Relaxed structures from a DFT study of F2 adsorbed on θ-TaN(0001), with a full layer of NH in the places of the next N

They can include metastable forms and reference structures, such as a clean host or a free molecule. Learned potentials proposed many of the starting structures, and made any amorphous part.

A slab (F2H12N48Ta48), relaxed in r2SCAN+rVV10 with the first 36 atoms held:
110
Lattice="10.1499 0 0 -5.0749 8.79 0 0 0 28" pbc="T T F"
Ta 0 0 5
Ta 5.075 0 5
Ta 2.537 1.465 5
Ta 7.612 1.465 5
Ta 0 2.93 5
Ta 5.075 2.93 5
Ta -2.537 4.395 5
Ta 2.537 4.395 5
Ta 0 5.86 5
Ta 5.075 5.86 5
Ta -2.537 7.325 5
Ta 2.537 7.325 5
N 3.383 0 6.44
N 8.458 0 6.44
N 0.846 1.465 6.44
N 5.921 1.465 6.44
N -1.692 2.93 6.44
N 3.383 2.93 6.44
N 0.846 4.395 6.44
N 5.921 4.395 6.44
N -1.692 5.86 6.44
N 3.383 5.86 6.44
N -4.229 7.325 6.44
N 0.846 7.325 6.44
Ta 0 0 7.88
Ta 5.075 0 7.88
Ta 2.537 1.465 7.88
Ta 7.612 1.465 7.88
Ta 0 2.93 7.88
Ta 5.075 2.93 7.88
Ta -2.537 4.395 7.88
Ta 2.537 4.395 7.88
Ta 0 5.86 7.88
Ta 5.075 5.86 7.88
Ta -2.537 7.325 7.88
Ta 2.537 7.325 7.88
N 3.387 -0.001 9.311
N 0.843 1.461 9.309
N 5.922 1.468 9.304
N -1.699 2.941 9.327
N 3.38 2.933 9.309
N 0.841 4.395 9.306
N 5.934 4.394 9.327
N -1.699 5.848 9.328
N 3.381 5.856 9.309
N -4.227 7.321 9.306
N 0.843 7.328 9.311
N 3.387 8.789 9.309
Ta 5.082 0.013 10.758
Ta 2.535 1.466 10.757
Ta 7.624 1.462 10.759
Ta -0.005 2.92 10.761
Ta 5.066 2.939 10.759
Ta 2.523 4.395 10.759
Ta -0.004 5.869 10.764
Ta 5.068 5.851 10.761
Ta -2.528 7.326 10.764
Ta 2.539 7.324 10.757
Ta -5.068 8.777 10.759
Ta -2.538 4.395 10.892
N 8.503 2.843 12.144
N 5.823 4.391 12.144
N 3.39 0.005 12.165
N 0.84 1.462 12.167
N 5.934 1.487 12.178
N 3.374 2.935 12.164
N 0.817 4.395 12.181
N -1.645 5.942 12.161
N 3.383 5.854 12.167
N -4.215 7.3 12.181
N 0.847 7.333 12.165
N 3.392 8.784 12.164
Ta 5.093 0.031 13.622
Ta 7.66 1.444 13.611
Ta 2.534 1.468 13.608
Ta -0.021 2.878 13.616
Ta 5.032 2.961 13.611
Ta 2.503 4.397 13.623
Ta 5.04 5.816 13.616
Ta 0.007 5.927 13.616
Ta 2.542 7.324 13.608
Ta -2.484 7.365 13.616
Ta -5.057 8.761 13.623
N 5.969 1.549 14.821
N 3.359 2.932 14.848
N 0.736 4.399 14.827
N -4.171 7.232 14.827
N 3.397 8.77 14.848
N 3.399 0.033 14.855
N 0.845 1.453 14.851
N 3.373 5.854 14.851
N 0.866 7.355 14.855
N 8.439 2.87 15.02
N 5.877 4.349 15.02
N -1.599 6.021 15.096
H 6.006 1.612 15.833
H -1.328 2.307 15.781
H 0.656 4.385 15.839
H 5.198 4.399 15.782
H -1.24 6.641 15.826
H 6.007 7.155 15.838
H 3.317 0.055 15.864
H 0.889 1.529 15.86
H 3.398 2.873 15.858
Ta -2.474 4.508 15.918
H 3.417 5.93 15.86
H 0.927 7.296 15.864
H 3.327 8.774 15.858
F -1.348 3.974 17.381
F 6.652 5.227 17.377

A slab (F2H12N48Ta48), relaxed in r2SCAN+rVV10 with the first 36 atoms held:
110
Lattice="10.1499 0 0 -5.0749 8.79 0 0 0 28" pbc="T T F"
Ta 0 0 5
Ta 5.075 0 5
Ta 2.537 1.465 5
Ta 7.612 1.465 5
Ta 0 2.93 5
Ta 5.075 2.93 5
Ta -2.537 4.395 5
Ta 2.537 4.395 5
Ta 0 5.86 5
Ta 5.075 5.86 5
Ta -2.537 7.325 5
Ta 2.537 7.325 5
N 3.383 0 6.44
N 8.458 0 6.44
N 0.846 1.465 6.44
N 5.921 1.465 6.44
N -1.692 2.93 6.44
N 3.383 2.93 6.44
N 0.846 4.395 6.44
N 5.921 4.395 6.44
N -1.692 5.86 6.44
N 3.383 5.86 6.44
N -4.229 7.325 6.44
N 0.846 7.325 6.44
Ta 0 0 7.88
Ta 5.075 0 7.88
Ta 2.537 1.465 7.88
Ta 7.612 1.465 7.88
Ta 0 2.93 7.88
Ta 5.075 2.93 7.88
Ta -2.537 4.395 7.88
Ta 2.537 4.395 7.88
Ta 0 5.86 7.88
Ta 5.075 5.86 7.88
Ta -2.537 7.325 7.88
Ta 2.537 7.325 7.88
N 3.384 0 9.311
N 8.456 -0.001 9.313
N 0.844 1.467 9.313
N 5.922 1.465 9.313
N 3.384 2.931 9.313
N 8.457 2.93 9.314
N 0.845 4.395 9.314
N 5.921 4.393 9.314
N -1.69 5.857 9.314
N 3.382 5.859 9.313
N 0.846 7.323 9.314
N 5.92 7.324 9.311
Ta 0.001 0 10.764
Ta 2.535 1.464 10.764
Ta 7.613 1.464 10.772
Ta -0.001 2.931 10.771
Ta 5.075 2.928 10.771
Ta -2.538 4.397 10.773
Ta 2.537 4.394 10.771
Ta -0.002 5.861 10.773
Ta 5.076 5.859 10.765
Ta -2.538 7.324 10.762
Ta 2.539 7.324 10.771
Ta -0.001 8.787 10.765
N -4.223 7.332 12.136
N -1.703 8.787 12.137
N 0.848 1.459 12.17
N 5.919 1.458 12.176
N 3.381 2.919 12.181
N 8.453 2.932 12.18
N 0.845 4.399 12.18
N 5.918 4.395 12.176
N -1.698 5.869 12.184
N 3.389 5.856 12.175
N 0.846 7.326 12.177
N 3.392 8.786 12.181
Ta 7.617 1.465 13.644
Ta 5.073 2.909 13.638
Ta -0.017 2.954 13.641
Ta 2.53 4.388 13.644
Ta 7.608 4.395 13.642
Ta -0.001 5.863 13.642
Ta 2.557 7.313 13.639
Ta 2.526 1.441 13.65
Ta 5.084 5.858 13.658
Ta -2.557 7.363 13.693
Ta -5.045 8.786 13.653
Ta -0.005 8.78 13.659
N 3.429 0.021 14.783
N 5.875 7.293 14.781
N 0.82 1.508 14.856
N 5.938 1.472 14.862
N 3.394 2.941 14.868
N 8.455 2.932 14.873
N 0.844 4.397 14.872
N 5.915 4.362 14.866
N -1.677 5.83 14.867
N 3.366 5.845 14.862
N 0.876 7.312 14.866
N 3.364 8.787 14.867
H 5.864 1.441 15.874
H 0.835 1.487 15.87
H 3.413 2.873 15.88
H 8.445 2.926 15.885
H 0.863 4.401 15.884
H 5.86 4.393 15.878
H -1.708 5.883 15.879
H 3.434 5.888 15.874
H 0.879 7.378 15.877
H 3.416 8.745 15.88
H 3.763 0.509 16.264
H 5.292 7.238 16.263
F 4.024 0.892 17.12
F 4.833 7.198 17.121

A slab (F2H12N48Ta48), relaxed in rev-vdW-DF2 with the first 36 atoms held:
110
Lattice="10.1844 0 0 -5.0922 8.8199 0 0 0 28.0952" pbc="T T F"
Ta 0 0 5.017
Ta 5.092 0 5.017
Ta 2.546 1.47 5.017
Ta 7.638 1.47 5.017
Ta 0 2.94 5.017
Ta 5.092 2.94 5.017
Ta -2.546 4.41 5.017
Ta 2.546 4.41 5.017
Ta 0 5.88 5.017
Ta 5.092 5.88 5.017
Ta -2.546 7.35 5.017
Ta 2.546 7.35 5.017
N 3.394 0 6.462
N 8.487 0 6.462
N 0.849 1.47 6.462
N 5.941 1.47 6.462
N -1.698 2.94 6.462
N 3.395 2.94 6.462
N 0.849 4.41 6.462
N 5.941 4.41 6.462
N -1.698 5.88 6.462
N 3.394 5.88 6.462
N -4.243 7.35 6.462
N 0.849 7.35 6.462
Ta 0 0 7.907
Ta 5.092 0 7.907
Ta 2.546 1.47 7.907
Ta 7.638 1.47 7.907
Ta 0 2.94 7.907
Ta 5.092 2.94 7.907
Ta -2.546 4.41 7.907
Ta 2.546 4.41 7.907
Ta 0 5.88 7.907
Ta 5.092 5.88 7.907
Ta -2.546 7.35 7.907
Ta 2.546 7.35 7.907
N 3.399 -0.001 9.342
N 0.846 1.466 9.341
N 5.942 1.473 9.336
N 3.392 2.943 9.34
N 0.845 4.41 9.338
N 3.392 5.876 9.341
N -4.241 7.346 9.338
N 0.846 7.353 9.342
N 3.399 8.819 9.34
N -1.704 2.951 9.358
N 5.954 4.41 9.358
N -1.704 5.868 9.359
Ta 5.099 0.012 10.795
Ta 2.544 1.471 10.794
Ta 7.649 1.466 10.795
Ta -0.004 2.93 10.798
Ta 5.084 2.948 10.795
Ta 2.534 4.41 10.795
Ta -0.003 5.889 10.8
Ta 5.086 5.872 10.798
Ta 2.548 7.349 10.794
Ta -2.537 7.352 10.8
Ta -5.086 8.809 10.795
Ta -2.546 4.41 10.925
N 3.399 0.004 12.207
N 0.843 1.472 12.209
N 5.952 1.49 12.217
N 3.389 2.944 12.206
N 8.53 2.857 12.181
N 0.823 4.411 12.223
N 5.848 4.406 12.181
N 3.399 5.876 12.209
N -1.651 5.96 12.194
N -4.23 7.328 12.223
N 0.849 7.355 12.207
N 3.401 8.817 12.206
Ta 5.108 0.029 13.664
Ta 2.543 1.474 13.651
Ta 7.681 1.46 13.655
Ta -0.027 2.901 13.662
Ta 5.061 2.972 13.655
Ta 2.516 4.412 13.665
Ta 5.072 5.837 13.662
Ta 0.001 5.936 13.662
Ta 2.551 7.35 13.651
Ta -2.498 7.379 13.662
Ta -5.075 8.795 13.665
N 3.405 0.031 14.901
N 0.848 1.468 14.897
N 5.983 1.542 14.876
N 3.377 2.938 14.895
N 0.764 4.417 14.884
N 3.392 5.879 14.897
N -4.195 7.28 14.884
N 0.87 7.375 14.901
N 3.402 8.805 14.895
N 8.473 2.874 15.073
N 5.889 4.364 15.075
N -1.594 6.059 15.155
H 8.847 2.303 15.845
H 5.207 4.404 15.846
H 3.33 0.056 15.92
H 0.892 1.535 15.917
H 6.013 1.596 15.898
H 3.41 2.882 15.915
H 0.694 4.403 15.906
H 3.429 5.95 15.917
H -1.234 6.683 15.893
H 6.011 7.213 15.905
H 0.929 7.322 15.92
H 3.337 8.805 15.915
Ta -2.479 4.53 15.965
F -1.344 3.989 17.436
F 6.675 5.259 17.433

A slab (F2H12N48Ta48), relaxed in vdW-DF2 with the first 36 atoms held:
110
Lattice="10.427 0 0 -5.2135 9.03 0 0 0 28.7644" pbc="T T F"
Ta 0 0 5.137
Ta 5.214 0 5.137
Ta 2.606 1.505 5.137
Ta 7.82 1.505 5.137
Ta 0 3.01 5.137
Ta 5.214 3.01 5.137
Ta -2.606 4.515 5.137
Ta 2.606 4.515 5.137
Ta 0 6.02 5.137
Ta 5.213 6.02 5.137
Ta -2.606 7.525 5.137
Ta 2.606 7.525 5.137
N 3.475 0 6.616
N 8.689 0 6.616
N 0.869 1.505 6.616
N 6.083 1.505 6.616
N -1.738 3.01 6.616
N 3.475 3.01 6.616
N 0.869 4.515 6.616
N 6.083 4.515 6.616
N -1.738 6.02 6.616
N 3.475 6.02 6.616
N -4.345 7.525 6.616
N 0.869 7.525 6.616
Ta 0 0 8.095
Ta 5.214 0 8.095
Ta 2.606 1.505 8.095
Ta 7.82 1.505 8.095
Ta 0 3.01 8.095
Ta 5.214 3.01 8.095
Ta -2.606 4.515 8.095
Ta 2.606 4.515 8.095
Ta 0 6.02 8.095
Ta 5.213 6.02 8.095
Ta -2.606 7.525 8.095
Ta 2.606 7.525 8.095
N 3.48 0 9.564
N 0.867 1.5 9.562
N 6.084 1.508 9.557
N -1.744 3.018 9.58
N 3.472 3.013 9.562
N 0.863 4.515 9.559
N 6.093 4.514 9.58
N -1.743 6.01 9.581
N 3.472 6.016 9.562
N -4.342 7.52 9.559
N 0.867 7.529 9.564
N 3.48 9.028 9.562
Ta 5.222 0.015 11.052
Ta 2.605 1.506 11.052
Ta 7.834 1.503 11.054
Ta -0.006 2.998 11.056
Ta 5.205 3.021 11.053
Ta 2.59 4.515 11.052
Ta -0.006 6.03 11.058
Ta 5.206 6.009 11.055
Ta -2.595 7.525 11.058
Ta 2.608 7.524 11.052
Ta -5.206 9.016 11.052
Ta -2.607 4.515 11.194
N 3.482 0.005 12.497
N 0.864 1.502 12.499
N 6.098 1.532 12.511
N 8.734 2.924 12.473
N 3.467 3.015 12.496
N 0.835 4.515 12.512
N 5.985 4.511 12.471
N 3.476 6.014 12.499
N -1.69 6.102 12.486
N -4.327 7.496 12.513
N 0.87 7.532 12.497
N 3.484 9.025 12.496
Ta 5.233 0.033 13.99
Ta 2.604 1.508 13.981
Ta 7.874 1.484 13.985
Ta -0.021 2.954 13.987
Ta 5.171 3.047 13.984
Ta 2.57 4.517 13.99
Ta 5.178 5.973 13.987
Ta 0.005 6.089 13.987
Ta 2.611 7.523 13.981
Ta -2.549 7.564 13.987
Ta -5.193 8.998 13.991
N 3.493 0.033 15.242
N 0.87 1.491 15.238
N 6.135 1.594 15.206
N 3.451 3.013 15.235
N 0.755 4.519 15.209
N 3.465 6.013 15.237
N -4.284 7.429 15.21
N 0.889 7.555 15.242
N 3.491 9.008 15.236
N 8.672 2.945 15.442
N 6.049 4.469 15.432
N -1.658 6.164 15.512
H 6.166 1.651 16.223
H 9.047 2.381 16.211
H 0.685 4.506 16.225
H 5.378 4.505 16.205
H 6.165 7.368 16.227
H 3.428 0.045 16.257
H 0.9 1.556 16.253
H 3.487 2.967 16.25
H 3.505 6.07 16.253
H -1.306 6.771 16.261
H 0.931 7.505 16.257
H 3.434 9.015 16.251
Ta -2.537 4.612 16.365
F -1.319 4.123 17.832
F 6.83 5.29 17.874

A slab (F2H12N48Ta48), relaxed in RPBE with the first 36 atoms held:
110
Lattice="10.2676 0 0 -5.1338 8.892 0 0 0 28.3248" pbc="T T F"
Ta 0 0 5.058
Ta 5.134 0 5.058
Ta 2.566 1.482 5.058
Ta 7.7 1.482 5.058
Ta 0 2.964 5.058
Ta 5.134 2.964 5.058
Ta -2.566 4.446 5.058
Ta 2.566 4.446 5.058
Ta 0 5.928 5.058
Ta 5.134 5.928 5.058
Ta -2.566 7.41 5.058
Ta 2.566 7.41 5.058
N 3.422 0 6.515
N 8.556 0 6.515
N 0.856 1.482 6.515
N 5.99 1.482 6.515
N -1.712 2.964 6.515
N 3.422 2.964 6.515
N 0.856 4.446 6.515
N 5.99 4.446 6.515
N -1.712 5.928 6.515
N 3.422 5.928 6.515
N -4.278 7.41 6.515
N 0.856 7.41 6.515
Ta 0 0 7.971
Ta 5.134 0 7.971
Ta 2.566 1.482 7.971
Ta 7.7 1.482 7.971
Ta 0 2.964 7.971
Ta 5.134 2.964 7.971
Ta -2.566 4.446 7.971
Ta 2.566 4.446 7.971
Ta 0 5.928 7.971
Ta 5.134 5.928 7.971
Ta -2.566 7.41 7.971
Ta 2.566 7.41 7.971
N 3.427 -0.001 9.418
N 0.853 1.477 9.417
N 5.991 1.485 9.412
N -1.718 2.974 9.434
N 3.419 2.967 9.417
N 0.851 4.446 9.414
N 6.002 4.445 9.434
N -1.718 5.917 9.436
N 3.42 5.924 9.417
N -4.276 7.406 9.414
N 0.853 7.413 9.418
N 3.427 8.891 9.417
Ta 5.142 0.014 10.883
Ta 2.565 1.483 10.881
Ta 7.714 1.479 10.884
Ta -0.005 2.953 10.886
Ta 5.125 2.974 10.884
Ta 2.552 4.446 10.882
Ta -0.005 5.938 10.889
Ta 5.127 5.918 10.886
Ta -2.556 7.411 10.889
Ta 2.569 7.409 10.881
Ta -5.126 8.879 10.882
Ta -2.567 4.446 11.016
N 3.428 0.004 12.306
N 0.851 1.482 12.307
N 6.002 1.504 12.319
N 8.603 2.877 12.281
N 3.415 2.969 12.304
N 0.827 4.447 12.323
N 5.891 4.442 12.281
N 3.424 5.924 12.308
N -1.662 6.012 12.296
N -4.263 7.386 12.323
N 0.857 7.417 12.306
N 3.43 8.888 12.304
Ta 5.151 0.029 13.774
Ta 2.564 1.486 13.762
Ta 7.748 1.464 13.769
Ta -0.022 2.917 13.773
Ta 5.094 2.996 13.769
Ta 2.536 4.449 13.774
Ta 5.103 5.885 13.773
Ta 0.005 5.993 13.775
Ta -2.514 7.447 13.775
Ta 2.572 7.41 13.762
Ta -5.116 8.867 13.774
N 3.437 0.033 15.019
N 0.856 1.474 15.014
N 6.035 1.561 14.988
N 3.4 2.965 15.012
N 0.76 4.452 14.992
N 3.415 5.924 15.014
N -4.226 7.33 14.992
N 0.877 7.439 15.019
N 3.434 8.873 15.012
N 8.536 2.907 15.203
N 5.948 4.4 15.204
N -1.621 6.084 15.288
H 3.366 0.058 16.035
H 0.897 1.537 16.03
H 6.065 1.612 16.005
H 8.911 2.334 15.968
H 3.431 2.912 16.029
H 0.698 4.439 16.01
H 5.263 4.44 15.968
H 3.45 5.992 16.03
H -1.259 6.711 16.018
H 6.061 7.27 16.01
H 0.933 7.39 16.035
H 3.372 8.874 16.028
Ta -2.505 4.556 16.129
F -1.377 3.994 17.617
F 6.716 5.267 17.613
